Relaxed structures: amorphous Al37B33Si22Y8 oxide

A learned potential made each cell by melting and quenching, and DFT then relaxed it at 0 K.

A cell of the glass, with its volume free (Al14B13O61Si8Y3), relaxed in r2SCAN+rVV10:
99
Lattice="10.8145 0 0 0 10.8145 0 0 0 10.8145" pbc="T T T"
O 1.466 5.549 0.093
Al 6.947 6.81 0.111
O 6.005 8.188 0.133
Al 6.365 9.795 0.07
O 4.816 10.684 0.209
O 3.825 6.134 0.453
Si 1.233 10.548 0.462
O 7.233 3.305 0.603
B 5.838 2.98 0.682
B 2.628 5.74 0.828
O 0.121 0.774 1.002
Si 10.38 2.263 1.213
O 9.687 5.142 1.169
O 5.527 2.191 1.75
O 0.682 3.269 1.725
O 2.149 10.088 1.72
O 6.815 10.465 1.727
Al 0.524 5 1.816
Al 5.179 0.536 1.865
O 6.993 6.195 1.862
O 2.343 5.345 2.141
O 1.284 7.902 2.335
O 8.049 8.517 2.301
B 7.867 9.864 2.423
O 9.231 2.19 2.47
Y 7.916 4.177 2.54
B 2.097 8.96 2.454
O 4.464 4.856 3.039
Si 7.387 7.252 3.059
O 8.823 10.53 3.081
B 3.259 5.466 3.248
O 4.439 10.719 3.241
O 0.214 5.791 3.535
O 2.958 8.849 3.556
Si 9.331 1.097 3.686
O 8.475 6.404 3.949
B 3.96 9.679 3.945
Al 1.45 7.182 3.956
O 6.188 7.799 4.014
O 0.04 0.973 4.148
B 5.052 4.242 4.114
O 6.419 3.942 4.15
O 2.843 6.165 4.281
O 9.292 4.065 4.454
Si 9.784 5.615 4.566
B 5.979 8.974 4.747
O 8.306 1.572 4.897
O 6.979 9.83 4.984
O 2.131 0.347 5.119
B 0.813 0.371 5.123
O 4.664 9.312 5.112
O 4.401 3.9 5.238
O 0.694 8.079 5.168
Al 7.06 0.541 5.816
Al 8.884 3.081 5.88
O 5.673 1.591 5.952
Al 5.909 3.359 6.019
O 10.17 5.855 6.112
O 0.077 10.639 6.246
Y 3.617 0.831 6.624
Al 0.603 8.925 6.615
O 7.525 3.771 6.706
O 10.049 2.476 6.898
O 7.652 0.272 7.383
Al 10.766 1.099 7.55
Si 9.673 6.504 7.519
O 3.345 3.047 7.559
O 10.079 8.112 7.563
O 5.432 4.168 7.667
O 8.108 6.26 7.697
O 1.958 9.324 7.659
O 1.629 1.582 7.772
B 1.996 2.879 8.023
B 4.094 4.125 7.97
Al 7.145 4.857 8.237
O 4.366 0.261 8.496
O 1.3 3.865 8.561
O 1.987 7.152 8.577
B 2.413 8.431 8.623
O 9.795 0.32 8.811
Si 8.165 0.617 8.837
O 3.547 5.059 8.807
O 10.496 5.885 8.853
Al 1.604 5.535 9.069
O 7.616 1.997 9.427
O 8.351 4.265 9.489
O 3.28 8.915 9.607
Y 9.586 8.874 9.622
O 6.262 5.733 9.69
Si 3.659 10.496 9.789
O 7.722 10.2 9.868
B 8.203 3.015 10.247
Al 4.696 5.157 10.156
O 2.327 0.468 10.311
Al 9.421 5.477 10.266
O 8.618 7.053 10.423
O 0.498 9.307 10.597
O 4.93 3.521 10.681
O 9.503 2.672 10.757

A cell of the glass, with its volume free (Al14B13O63Si9Y3), relaxed in r2SCAN+rVV10:
102
Lattice="10.8067 0 0 0 10.8067 0 0 0 10.8067" pbc="T T T"
O 6.833 10.11 0.006
B 0.444 6.147 0.131
O 2.325 10.037 0.099
Si 6.811 2.723 0.443
Al 2.156 0.988 0.494
O 4.125 5.721 0.54
Si 3.079 8.731 0.764
O 3.774 1.265 0.891
Al 8.838 4.87 1.026
B 4.653 2.286 1.1
O 7.289 3.978 1.338
Al 3.073 4.518 1.257
O 10.673 5.649 1.271
Al 10.184 1.955 1.419
O 8.171 6.437 1.433
O 1.932 7.888 1.529
O 1.496 3.786 1.565
O 0.864 0.997 1.682
O 6.086 1.828 1.671
O 4.29 9.186 1.752
O 4.277 3.389 1.895
Y 6.287 10.468 1.945
O 9.934 3.633 2.022
B 0.358 4.398 2.016
O 8.923 0.921 2.077
B 8.389 6.866 2.669
O 2.869 5.502 2.959
O 8.001 8.116 3.061
B 9.119 0.239 3.252
Y 6.003 3.872 3.307
Al 1.764 8.046 3.263
Al 1.162 0.389 3.363
O 5.202 5.911 3.447
B 3.991 6.379 3.44
O 4.492 0.359 3.542
O 0.64 4.87 3.575
O 9.016 6.02 3.608
Al 4.093 9.394 3.566
O 2.18 9.738 3.555
O 3.463 7.616 3.827
O 7.927 10.481 3.777
O 10.316 0.088 3.868
O 2.136 1.674 3.972
B 2.02 4.971 3.96
O 5.821 9.065 4.024
O 0.46 7.365 4.117
O 7.612 2.799 4.285
Si 7.404 8.982 4.294
Si 10.424 6.026 4.415
Si 3.655 1.4 4.465
O 4.423 2.851 4.643
O 2.467 4.772 5.184
Si 8.275 2.613 5.692
O 7.95 8.552 5.73
O 9.926 2.457 5.752
O 3.525 0.753 5.929
Al 3.862 3.991 5.909
O 10.264 5.591 5.922
O 5.395 4.859 6.05
O 7.711 1.326 6.571
B 10.546 1.556 6.569
O 7.901 3.954 6.597
O 9.893 0.404 6.991
B 8.527 0.449 7.187
O 0.961 1.785 7.203
Si 6.483 4.558 7.183
Al 2.764 1.444 7.296
O 3.367 3.182 7.398
Al 8.422 8.55 7.36
O 7.245 5.933 7.786
Y 9.61 5.061 7.862
O 9.728 7.566 7.975
O 8.05 10.227 7.989
O 2.79 10.275 8.035
O 9.517 2.825 8.426
O 5.885 3.693 8.352
O 5.16 9.864 8.428
B 4.106 10.648 8.392
O 4.11 1.216 8.613
O 0.9 4.187 8.586
O 7.198 8.104 8.6
O 3.308 5.823 8.722
B 6.671 6.85 8.651
Al 0.393 2.434 8.953
Al 4.445 2.936 8.986
B 10.507 7.887 9.076
O 0.315 9.064 9.179
Al 6.697 9.769 9.178
Si 2.211 4.77 9.316
Al 1.591 10.168 9.285
O 5.685 6.539 9.468
O 1.443 1.136 9.64
B 9.08 2.997 9.82
O 3.032 3.568 10.03
Si 4.167 6.521 9.981
O 10.531 6.887 10.038
O 8.99 4.442 10.098
O 7.906 2.232 10.212
O 3.61 8.021 10.21
O 10.265 2.394 10.529
O 5.315 2.771 10.585
O 1.663 5.664 10.591

A cell of the glass, with its volume free (Al15B12O61Si8Y3), relaxed in r2SCAN+rVV10:
99
Lattice="10.614 0 0 0 10.614 0 0 0 10.614" pbc="T T T"
O 3.435 8.53 0.376
Y 0.615 2.08 0.474
O 6.185 3.305 0.523
O 7.188 0.708 0.74
O 8.254 5.784 0.706
Al 1.951 9.357 0.841
Al 9.092 4.248 0.971
O 2.198 0.439 1.187
O 0.231 4.251 1.211
O 7.081 7.747 1.22
Al 5.306 8.267 1.191
B 5.343 3.098 1.521
Si 4.122 5.423 1.499
B 7.717 6.626 1.671
O 2.538 5.422 1.762
O 4.91 1.772 1.868
O 4.804 6.769 1.911
O 5.279 9.842 1.901
Si 6.209 0.526 1.983
O 1.051 8.618 2.093
O 2.094 2.815 2.232
O 4.79 4.118 2.239
Al 3.131 1.42 2.266
Si 1.469 4.321 2.277
O 8.629 3.703 2.605
O 10.056 1.656 2.825
O 7.855 6.406 3.018
B 9.179 2.626 3.224
O 9.274 8.833 3.307
O 6.834 0.839 3.424
Si 0.255 8.623 3.487
O 0.939 4.642 3.721
Al 7.921 7.981 3.939
O 3.116 0.835 3.987
O 6.365 8.568 4.335
O 0.684 10.06 4.294
O 4.068 2.968 4.421
O 0.604 7.371 4.431
Al 10.085 0.861 4.511
O 6.408 3.272 4.542
B 5.157 3.795 4.541
O 8.851 2.497 4.586
Y 8.038 4.804 4.64
O 4.874 5.149 4.705
B 3.675 1.789 4.879
Al 7.282 1.554 4.953
Al 0.8 5.75 5.011
Al 2.022 0.124 5.311
O 8.345 7.064 5.405
B 5.543 8.472 5.403
O 8.736 0.226 5.476
O 0.814 1.412 5.679
O 9.968 4.901 5.736
B 5.426 5.929 5.693
O 5.112 7.222 5.888
O 3.516 1.414 6.15
O 5.095 9.547 6.091
O 6.43 5.288 6.381
O 1.857 5.498 6.358
O 6.611 1.596 6.578
B 8.182 7.412 6.701
O 2.328 9.721 6.692
B 0.732 2.012 6.953
Al 8.8 10.157 7.077
O 10.132 2.583 7.202
Si 9.745 4.153 7.18
O 7.949 8.652 7.186
O 8.142 4.08 7.302
Al 4.022 9.806 7.395
B 7.278 5.21 7.579
O 8.141 6.423 7.666
B 7.057 1.519 7.828
Si 1.307 5.877 7.818
Al 3.468 1.894 7.902
O 1.712 2.001 7.859
O 0.826 7.39 7.879
O 10.38 9.901 7.911
Al 1.521 8.928 8.08
O 8.021 0.593 8.285
O 0.026 4.931 8.27
O 4.212 0.49 8.505
O 4.224 3.42 8.576
O 3.383 8.547 8.558
O 6.584 5.175 8.83
O 6.767 2.29 8.931
O 2.472 5.558 8.892
Al 5.858 3.718 9.459
Si 3.153 4.288 9.568
Y 7.453 7.323 9.601
Si 10.122 9.721 9.572
B 4.034 8.411 9.756
O 5.386 8.182 9.906
O 9.102 8.576 9.896
O 1.112 9.376 9.856
Al 8.135 1.436 10.075
O 2.267 3.166 10.214
O 9.79 0.525 10.26
O 9.057 2.899 10.509
O 4.314 4.997 10.508

A cell of the glass, with its volume free (Al14B13O63Si9Y3), relaxed in r2SCAN+rVV10:
102
Lattice="10.8451 0 0 0 10.8451 0 0 0 10.8451" pbc="T T T"
B 2.033 10.676 0.191
O 3.156 3.012 0.435
O 5.208 8.293 0.631
O 5.365 5.583 0.704
O 10.803 3.739 0.756
Si 6.158 6.984 0.801
O 10.591 8.483 0.802
Y 2.161 4.847 0.945
Si 7.494 2.085 1.063
O 6.604 3.431 1.073
Si 10.438 10.064 1.088
Al 3.586 8.684 1.244
O 1.093 10.683 1.163
O 9.042 2.274 1.407
B 9.96 3.211 1.76
O 6.993 0.867 2.033
O 3.053 7.217 1.987
O 3.957 10.145 2.133
O 6.925 6.503 2.203
Al 6.134 4.736 2.267
O 7.487 9.019 2.285
O 9.866 10.259 2.649
O 4.46 4.288 2.682
O 1.101 5.821 2.81
Al 8.034 10.541 2.855
O 2.003 3.458 3.005
O 10.101 3.585 2.998
Si 2.017 7.1 3.25
Al 7.826 7.648 3.27
O 1.257 8.486 3.383
Si 3.483 3.454 3.616
O 7.185 4.269 3.594
Al 0.589 4.374 3.733
Al 3.889 10.778 3.724
O 4.078 1.858 3.781
O 9.568 7.775 3.936
Al 10.689 9.249 4.025
B 5.354 1.675 4.399
O 5.564 0.302 4.454
B 7.28 3.397 4.604
O 2.753 6.638 4.631
O 7.908 10.627 4.577
O 10.07 5.511 4.702
O 7.256 7.276 4.838
O 6.119 2.607 4.887
O 5.274 6.037 4.969
B 9.808 6.841 5.005
O 2.932 10.302 5.014
O 3.429 4.109 5.101
O 0.459 3.379 5.281
B 6.782 10.69 5.286
O 8.33 3.179 5.407
B 6.535 6.329 5.425
O 0.334 10.084 5.446
Si 3.774 5.677 5.458
Al 9.717 4.092 5.743
O 1.661 1.44 6.066
Si 1.732 10.636 6.064
B 1.213 2.692 6.273
O 9.87 7.296 6.252
O 7.139 5.5 6.393
O 6.51 10.482 6.54
O 3.689 5.871 7.027
O 1.389 3.355 7.433
O 10.052 4.592 7.401
O 5.901 7.883 7.498
O 2.127 10.06 7.542
Al 10.208 6.523 7.755
O 1.055 5.809 7.888
Al 6.214 9.514 7.931
B 0.594 4.384 8
Si 7.182 5.195 7.956
Al 4.725 6.803 8.066
O 7.448 3.622 8.289
O 8.942 1.697 8.398
O 8.393 6.143 8.647
O 5.777 5.47 8.706
B 8.559 2.925 8.791
O 3.318 7.66 8.814
Al 3.156 9.426 8.78
O 4.789 9.999 8.907
O 10.451 7.797 8.978
Al 2.251 6.273 9.09
O 7.367 9.991 9.194
O 0.564 4.119 9.441
Al 8.511 0.426 9.517
O 3.294 5.131 9.846
O 9.132 3.548 9.896
B 8.346 6.548 10.003
Y 5.033 3.876 10.173
B 10.42 3.765 10.257
O 2.358 0.955 10.371
O 7.317 1.4 10.45
O 4.69 1.542 10.43
O 7.227 7.145 10.441
Si 10.688 7.361 10.503
O 1.27 6.601 10.595
B 3.386 1.816 10.721
O 2.687 9.482 10.658
O 9.429 6.329 10.803
Y 5.831 10.535 10.798
O 9.573 10.741 10.794

A cell of the glass, with its volume free (Al14B13O61Si8Y3), relaxed in r2SCAN+rVV10:
99
Lattice="10.5262 0 0 0 10.5262 0 0 0 10.5262" pbc="T T T"
O 7.13 1.855 0.007
O 1.221 7.272 0.004
O 5.741 3.884 0.138
O 2.967 1.225 0.346
B 3.514 5.086 0.656
Si 2.126 2.508 0.798
Al 2.849 10.133 0.999
O 9.566 0.868 1.097
Al 6.855 9.341 1.112
O 2.999 3.882 1.152
O 4.45 5.845 1.239
Al 7.979 1.565 1.482
O 9.825 7.577 1.544
Si 0.856 7.907 1.487
Al 5.92 4.959 1.593
O 1.172 9.573 1.572
O 1.208 1.997 2.045
O 7.696 5.45 2.013
O 7.027 7.971 2.054
O 7.055 0.217 2.195
O 7.815 3.112 2.27
B 8.416 4.313 2.411
O 3.888 10.076 2.389
Al 0.18 0.344 2.474
Al 8.454 7.134 2.501
O 1.857 7.267 2.568
O 9.685 4.559 2.894
O 3.733 1.874 3.107
B 4.263 0.578 3.152
O 5.393 4.58 3.255
O 9.383 9.891 3.276
Al 2.05 2.103 3.718
B 10.354 3.653 3.706
O 1.142 0.601 3.984
O 1.161 3.666 3.965
O 4.026 6.965 4.02
Al 6.921 10.395 3.98
O 5.264 0.469 4.087
Si 2.424 7.306 4.102
O 9.206 7.597 4.086
O 9.624 2.616 4.238
Si 5.104 5.804 4.293
B 9.508 8.975 4.272
O 6.532 6.493 4.622
Y 5.43 2.68 4.724
O 7.512 1.237 4.871
O 1.716 6.098 4.912
O 1.856 8.567 4.931
O 7.126 9.036 5.009
Si 8.359 2.536 5.248
O 7.297 3.717 5.261
O 2.854 2.432 5.389
O 10.072 9.273 5.489
Al 1.15 10.25 5.534
O 4.581 4.851 5.555
Si 6.937 7.634 5.702
Y 0.088 7.163 5.948
B 3.354 1.326 6.121
Y 1.782 4.283 6.096
O 10.175 5.038 6.134
O 2.746 0.173 6.191
O 4.66 1.602 6.593
O 8.215 7.133 6.632
O 0.271 0.848 6.674
O 9.016 2.481 6.786
O 5.695 7.61 6.786
B 4.413 5.199 6.91
O 3.227 5.811 7.209
B 9.862 1.376 7.419
Al 9.487 4.105 7.427
O 5.238 4.734 7.848
O 0.578 3.691 7.984
Al 5.159 0.822 8.073
O 1.476 7.483 8.064
B 5.701 7.479 8.14
O 6.732 0.019 8.226
Si 8.216 6.586 8.205
O 2.81 3.188 8.368
O 8.345 5.004 8.351
O 4.089 10.138 8.59
O 9.512 1.271 8.706
Al 2.992 6.759 8.723
O 9.558 7.268 8.785
O 4.518 7.705 8.816
B 1.526 3.245 8.858
O 6.841 7.181 8.856
O 5.276 2.302 9.117
Al 4.315 3.867 9.066
Si 0.443 7.942 9.249
B 6.845 9.965 9.405
B 4.295 9.186 9.534
O 0.205 9.48 9.521
O 3.273 5.312 9.8
Al 9.566 0.132 9.977
O 1.126 2.96 10.123
B 6.143 2.644 10.154
O 5.759 9.464 10.202
O 7.988 9.769 10.194
O 3.349 8.875 10.473

A cell of the glass, with its volume free (Al15B12O63Si9Y3), relaxed in r2SCAN+rVV10:
102
Lattice="10.7949 0 0 0 10.7949 0 0 0 10.7949" pbc="T T T"
Al 2.38 8.854 0.14
O 10.561 3.565 0.263
O 2.151 10.754 0.375
O 8.214 2.525 0.467
O 3.011 3.752 0.588
B 9.385 6.227 0.671
Si 4.927 5.814 1.146
O 1.161 7.997 1.136
O 4.531 1.191 1.151
B 2.507 4.817 1.246
O 8.502 5.267 1.19
O 5.604 7.276 1.191
O 9.682 7.324 1.334
B 10.631 8.338 1.307
Al 8.585 10.164 1.421
B 0.286 3.846 1.458
O 3.311 5.958 1.488
O 10.213 9.581 1.521
O 3.478 9.084 1.552
Al 3.358 0.044 1.703
O 1.222 4.875 1.658
B 8.099 2.169 1.847
O 7.311 9.152 1.851
O 5.74 4.778 2.003
O 8.359 0.899 2.157
Si 6.459 7.965 2.373
O 10.627 3.223 2.599
O 7.672 3.098 2.745
Al 7.349 4.889 2.654
O 7.36 6.809 3.119
Y 2.368 7.923 3.18
O 2.831 0.363 3.276
O 5.399 8.467 3.509
B 10.447 3.766 3.846
O 10.412 5.122 3.985
B 1.964 0.138 4.282
O 3.232 6.402 4.253
O 0.371 7.362 4.342
O 1.353 9.702 4.409
O 7.231 4.808 4.494
O 4.438 2.996 4.587
B 10.271 6.343 4.605
Y 6.462 2.856 4.865
O 10.288 2.873 4.852
Al 7.568 6.452 4.868
Si 5.572 8.83 5.06
O 9.326 9.583 5.134
O 1.878 1.162 5.206
Al 0.049 8.853 5.328
B 3.262 5.804 5.442
O 9.183 6.646 5.382
O 6.527 10.043 5.387
Al 3.31 2.203 5.545
O 4.042 9.091 5.547
O 8.185 1.377 5.723
O 6.211 7.376 5.769
O 4.586 5.601 5.996
Al 8.142 10.399 5.989
Si 9.554 2.234 6.125
O 2.194 5.491 6.209
O 4.352 0.928 6.387
B 5.236 6.59 6.605
Si 3.746 10.204 6.739
O 2.313 2.842 6.897
O 8.962 3.527 6.936
O 10.519 1.294 6.979
O 0.316 8.525 7.015
O 2.234 10.351 7.111
Al 1.465 1.198 7.157
O 6.378 3.088 7.22
Al 1.942 4.438 7.558
O 7.782 10.183 7.766
O 5.077 6.973 7.867
O 4.802 9.767 7.876
Y 5.944 1.003 8.048
Si 7.78 3.332 8.028
O 0.482 4.757 8.529
Si 0.188 8.431 8.57
O 7.987 1.836 8.723
O 3.236 4.822 8.747
O 1.814 1.321 8.909
Al 4.055 6.374 9.13
O 0.793 7.024 9.148
O 9.438 8.542 9.09
Si 8.032 9.34 9.15
O 7.905 4.361 9.231
B 0.143 5.813 9.261
O 6.75 8.463 9.518
Al 5.122 9.063 9.451
O 1.104 9.475 9.506
O 4.898 2.263 9.781
O 3.661 8.015 9.843
Si 1.133 0.36 9.955
Al 4.028 3.789 10.001
Al 8.848 1.273 10.127
O 5.293 10.767 10.051
O 9.85 5.794 10.211
O 10.473 0.847 10.321
O 4.954 5.371 10.344
O 8.188 10.444 10.411
Al 8.93 4.109 10.629
B 4.886 1.145 10.667
